Relaxed surfaces of PbFBr (P4/nmm)

Miller indices refer to the conventional cell with roughly a = 4.2 Å, c = 7.7 Å. A slab's termination, or an adsorbate's site, needn't be the most stable one. Unless it was free, the lattice is the bulk crystal's, which may come from another functional.

A (001) slab (4 Br, 4 F and 4 Pb atoms), relaxed in r2SCAN:
12
Lattice="4.1775 0 0 0 4.1775 0 0 0 27.5329" pbc="T T F"
Br 3.133 3.133 7.176
Pb 1.044 1.044 8.447
F 3.133 1.044 9.9
F 1.044 3.133 9.9
Pb 3.133 3.133 11.36
Br 1.044 1.044 12.578
Br 3.133 3.133 14.955
Pb 1.044 1.044 16.172
F 3.133 1.044 17.633
F 1.044 3.133 17.633
Pb 3.133 3.133 19.086
Br 1.044 1.044 20.357
